Relaxed structures from a DFT study of the etch step *PtBr + *Br → PtBr2(g) (the Pt is an adatom, and takes Br from the terrace) on Pt(111) with 0.9 Br per nm² on its terrace

They can include metastable forms and reference structures, such as a clean host or a free molecule. Learned potentials proposed many of the starting structures, and made any amorphous part.

A slab (2 Br and 65 Pt atoms), relaxed in r2SCAN+rVV10 with the first 32 atoms held:
67
Lattice="11.1024 0 0 -5.5512 9.615 0 0 0 22.5" pbc="T T F"
Pt 0 1.603 6
Pt 2.776 1.603 6
Pt 5.551 1.603 6
Pt 8.327 1.603 6
Pt -1.388 4.006 6
Pt 1.388 4.006 6
Pt 4.163 4.006 6
Pt 6.939 4.006 6
Pt -2.776 6.41 6
Pt 0 6.41 6
Pt 2.776 6.41 6
Pt 5.551 6.41 6
Pt -4.163 8.814 6
Pt -1.388 8.814 6
Pt 1.388 8.814 6
Pt 4.163 8.814 6
Pt 1.388 0.801 8.266
Pt 4.163 0.801 8.266
Pt 6.939 0.801 8.266
Pt 9.715 0.801 8.266
Pt 0 3.205 8.266
Pt 2.776 3.205 8.266
Pt 5.551 3.205 8.266
Pt 8.327 3.205 8.266
Pt -1.388 5.609 8.266
Pt 1.388 5.609 8.266
Pt 4.163 5.609 8.266
Pt 6.939 5.609 8.266
Pt -2.776 8.012 8.266
Pt 0 8.012 8.266
Pt 2.776 8.012 8.266
Pt 5.551 8.012 8.266
Pt 11.087 0.004 10.505
Pt 4.154 2.405 10.512
Pt 6.906 2.383 10.542
Pt 9.701 2.402 10.507
Pt -2.769 4.798 10.503
Pt 0 4.778 10.542
Pt 2.751 4.799 10.517
Pt 5.558 4.817 10.509
Pt -1.416 7.226 10.531
Pt 1.379 7.198 10.507
Pt 4.171 7.202 10.515
Pt 6.912 7.188 10.534
Pt -2.805 9.605 10.506
Pt -0.031 9.604 10.497
Pt 2.77 9.612 10.501
Pt 1.394 2.397 10.577
Pt 4.172 3.905 12.696
Pt 2.649 6.487 12.734
Pt -0.09 1.568 12.822
Pt 2.631 1.601 12.793
Pt 5.642 1.606 12.799
Pt 8.344 1.589 12.815
Pt -1.449 3.974 12.832
Pt 6.943 4.015 12.809
Pt -2.828 6.352 12.823
Pt -0.077 6.363 12.799
Pt -1.44 8.686 12.793
Pt -4.238 8.774 12.783
Pt 1.358 8.83 12.758
Pt 4.128 8.795 12.803
Pt 1.297 4.013 12.921
Pt 5.543 6.407 12.904
Br 4.122 0.769 14.729
Pt 3.897 5.457 14.69
Br 1.863 4.294 15.424

A slab (2 Br and 65 Pt atoms), relaxed in r2SCAN+rVV10 with the first 32 atoms held:
67
Lattice="11.1024 0 0 -5.5512 9.615 0 0 0 22.5" pbc="T T F"
Pt 0 1.603 6
Pt 2.776 1.603 6
Pt 5.551 1.603 6
Pt 8.327 1.603 6
Pt -1.388 4.006 6
Pt 1.388 4.006 6
Pt 4.163 4.006 6
Pt 6.939 4.006 6
Pt -2.776 6.41 6
Pt 0 6.41 6
Pt 2.776 6.41 6
Pt 5.551 6.41 6
Pt -4.163 8.814 6
Pt -1.388 8.814 6
Pt 1.388 8.814 6
Pt 4.163 8.814 6
Pt 1.388 0.801 8.266
Pt 4.163 0.801 8.266
Pt 6.939 0.801 8.266
Pt 9.715 0.801 8.266
Pt 0 3.205 8.266
Pt 2.776 3.205 8.266
Pt 5.551 3.205 8.266
Pt 8.327 3.205 8.266
Pt -1.388 5.609 8.266
Pt 1.388 5.609 8.266
Pt 4.163 5.609 8.266
Pt 6.939 5.609 8.266
Pt -2.776 8.012 8.266
Pt 0 8.012 8.266
Pt 2.776 8.012 8.266
Pt 5.551 8.012 8.266
Pt 2.797 0.003 10.493
Pt 8.342 0.002 10.518
Pt -1.371 2.416 10.503
Pt 1.393 2.409 10.512
Pt 4.173 2.415 10.538
Pt 6.947 2.413 10.505
Pt -2.768 4.818 10.507
Pt 0.007 4.832 10.515
Pt 2.789 4.798 10.499
Pt 5.544 4.798 10.543
Pt -4.129 7.213 10.495
Pt -1.359 7.213 10.537
Pt 1.378 7.222 10.521
Pt 4.176 7.217 10.5
Pt 5.545 9.593 10.543
Pt 5.588 -0.001 10.557
Pt 1.382 3.892 12.737
Pt 2.906 6.453 12.658
Pt 0.032 1.599 12.8
Pt 2.813 1.569 12.799
Pt 5.573 1.65 12.811
Pt 8.354 1.679 12.765
Pt -1.359 4.036 12.802
Pt 7.003 4.036 12.809
Pt -2.731 6.428 12.821
Pt 5.659 6.439 12.777
Pt -4.093 8.82 12.808
Pt -1.383 8.833 12.818
Pt 1.358 8.885 12.839
Pt 4.231 4.02 12.899
Pt -0.006 6.444 12.892
Pt 4.265 8.886 12.851
Pt 1.66 5.513 14.667
Br 2.791 8.784 14.941
Br 3.698 4.33 15.395

A slab (2 Br and 65 Pt atoms), relaxed in r2SCAN+rVV10 with the first 32 atoms held:
67
Lattice="11.1024 0 0 -5.5512 9.615 0 0 0 22.5" pbc="T T F"
Pt 0 1.603 6
Pt 2.776 1.603 6
Pt 5.551 1.603 6
Pt 8.327 1.603 6
Pt -1.388 4.006 6
Pt 1.388 4.006 6
Pt 4.163 4.006 6
Pt 6.939 4.006 6
Pt -2.776 6.41 6
Pt 0 6.41 6
Pt 2.776 6.41 6
Pt 5.551 6.41 6
Pt -4.163 8.814 6
Pt -1.388 8.814 6
Pt 1.388 8.814 6
Pt 4.163 8.814 6
Pt 1.388 0.801 8.266
Pt 4.163 0.801 8.266
Pt 6.939 0.801 8.266
Pt 9.715 0.801 8.266
Pt 0 3.205 8.266
Pt 2.776 3.205 8.266
Pt 5.551 3.205 8.266
Pt 8.327 3.205 8.266
Pt -1.388 5.609 8.266
Pt 1.388 5.609 8.266
Pt 4.163 5.609 8.266
Pt 6.939 5.609 8.266
Pt -2.776 8.012 8.266
Pt 0 8.012 8.266
Pt 2.776 8.012 8.266
Pt 5.551 8.012 8.266
Pt 2.784 0.006 10.503
Pt -1.373 2.397 10.501
Pt 1.402 2.412 10.511
Pt 4.175 2.388 10.522
Pt 6.93 2.385 10.544
Pt -2.744 4.79 10.495
Pt 0.037 4.781 10.53
Pt 5.559 4.786 10.507
Pt -4.127 7.195 10.483
Pt -1.363 7.198 10.492
Pt 1.401 7.208 10.513
Pt 4.177 7.198 10.517
Pt 2.794 9.604 10.515
Pt 5.547 9.593 10.543
Pt 2.775 4.819 10.553
Pt 0.034 9.61 10.578
Pt 2.774 1.44 12.737
Pt 0.048 1.613 12.8
Pt 8.396 1.611 12.778
Pt -1.35 3.984 12.823
Pt 7.054 4.01 12.803
Pt 4.339 4.054 12.753
Pt 2.805 6.281 12.791
Pt -2.714 6.36 12.815
Pt 0.003 6.364 12.783
Pt 5.664 6.406 12.763
Pt -4.099 8.727 12.798
Pt -1.388 8.726 12.798
Pt 1.333 8.838 12.795
Pt 4.295 8.847 12.803
Pt 5.602 1.626 12.913
Pt 1.365 3.973 12.911
Pt 3.025 3.045 14.682
Br 2.807 7.991 14.73
Br 5.068 1.88 15.419

A molecule (2 Br and 1 Pt atoms), relaxed in r2SCAN+rVV10:
3
pbc="F F F"
Pt 0 0 0
Br 1.109 -1.989 -0.027
Br -1.109 1.99 0.028

A slab (2 Br and 65 Pt atoms), relaxed in r2SCAN+rVV10 with the first 32 atoms held:
67
Lattice="11.1024 0 0 -5.5512 9.615 0 0 0 22.5" pbc="T T F"
Pt 0 1.603 6
Pt 2.776 1.603 6
Pt 5.551 1.603 6
Pt 8.327 1.603 6
Pt -1.388 4.006 6
Pt 1.388 4.006 6
Pt 4.163 4.006 6
Pt 6.939 4.006 6
Pt -2.776 6.41 6
Pt 0 6.41 6
Pt 2.776 6.41 6
Pt 5.551 6.41 6
Pt -4.163 8.814 6
Pt -1.388 8.814 6
Pt 1.388 8.814 6
Pt 4.163 8.814 6
Pt 1.388 0.801 8.266
Pt 4.163 0.801 8.266
Pt 6.939 0.801 8.266
Pt 9.715 0.801 8.266
Pt 0 3.205 8.266
Pt 2.776 3.205 8.266
Pt 5.551 3.205 8.266
Pt 8.327 3.205 8.266
Pt -1.388 5.609 8.266
Pt 1.388 5.609 8.266
Pt 4.163 5.609 8.266
Pt 6.939 5.609 8.266
Pt -2.776 8.012 8.266
Pt 0 8.012 8.266
Pt 2.776 8.012 8.266
Pt 5.551 8.012 8.266
Pt 0.002 0.019 10.498
Pt 2.776 0.032 10.513
Pt 5.55 0.019 10.498
Pt 8.327 0.026 10.504
Pt -1.389 2.429 10.502
Pt 1.398 2.424 10.529
Pt 4.155 2.424 10.529
Pt 6.942 2.429 10.502
Pt -2.775 4.832 10.504
Pt 0.019 4.81 10.534
Pt 2.776 4.829 10.535
Pt 5.533 4.81 10.534
Pt -4.162 7.226 10.493
Pt -1.388 7.226 10.493
Pt 1.395 7.226 10.521
Pt 4.157 7.226 10.522
Pt 2.777 1.584 12.818
Pt -0.024 1.657 12.773
Pt 5.578 1.658 12.773
Pt 8.328 1.662 12.801
Pt -1.417 4.063 12.802
Pt 1.318 4.093 12.82
Pt 4.235 4.094 12.82
Pt 6.97 4.064 12.803
Pt -2.774 6.461 12.804
Pt -0.035 6.485 12.785
Pt 2.777 6.543 12.824
Pt 5.59 6.486 12.785
Pt -4.175 8.834 12.78
Pt -1.374 8.834 12.781
Pt 1.377 8.905 12.788
Pt 4.176 8.905 12.788
Pt 2.776 3.972 15.039
Br 2.776 1.594 15.321
Br 2.772 6.351 15.316

A slab (2 Br and 65 Pt atoms), relaxed in r2SCAN+rVV10 with the first 32 atoms held:
67
Lattice="11.1024 0 0 -5.5512 9.615 0 0 0 22.5" pbc="T T F"
Pt 0 1.603 6
Pt 2.776 1.603 6
Pt 5.551 1.603 6
Pt 8.327 1.603 6
Pt -1.388 4.006 6
Pt 1.388 4.006 6
Pt 4.163 4.006 6
Pt 6.939 4.006 6
Pt -2.776 6.41 6
Pt 0 6.41 6
Pt 2.776 6.41 6
Pt 5.551 6.41 6
Pt -4.163 8.814 6
Pt -1.388 8.814 6
Pt 1.388 8.814 6
Pt 4.163 8.814 6
Pt 1.388 0.801 8.266
Pt 4.163 0.801 8.266
Pt 6.939 0.801 8.266
Pt 9.715 0.801 8.266
Pt 0 3.205 8.266
Pt 2.776 3.205 8.266
Pt 5.551 3.205 8.266
Pt 8.327 3.205 8.266
Pt -1.388 5.609 8.266
Pt 1.388 5.609 8.266
Pt 4.163 5.609 8.266
Pt 6.939 5.609 8.266
Pt -2.776 8.012 8.266
Pt 0 8.012 8.266
Pt 2.776 8.012 8.266
Pt 5.551 8.012 8.266
Pt 0.02 0.021 10.502
Pt 5.532 0.021 10.502
Pt 8.327 0.026 10.5
Pt -1.386 2.42 10.507
Pt 1.383 2.422 10.516
Pt 4.169 2.422 10.516
Pt 6.938 2.42 10.507
Pt -2.775 4.821 10.515
Pt 0.001 4.832 10.537
Pt 2.776 4.814 10.51
Pt 5.551 4.832 10.537
Pt 1.367 7.246 10.489
Pt 4.185 7.246 10.49
Pt -2.775 9.613 10.499
Pt -1.373 7.205 10.565
Pt 6.925 7.204 10.565
Pt 2.776 6.574 12.629
Pt -0.006 1.615 12.807
Pt 2.777 1.603 12.79
Pt 5.559 1.615 12.808
Pt 8.328 1.651 12.805
Pt -1.4 4.017 12.8
Pt 1.368 3.963 12.806
Pt 4.186 3.963 12.806
Pt 6.954 4.017 12.8
Pt -2.775 6.434 12.824
Pt -4.15 8.855 12.81
Pt -1.399 8.855 12.81
Pt 1.373 8.906 12.776
Pt 4.181 8.905 12.776
Pt -0.019 6.442 12.914
Pt 5.573 6.443 12.915
Pt 2.777 5.092 14.692
Br 0.622 6.162 15.367
Br 4.931 6.162 15.367
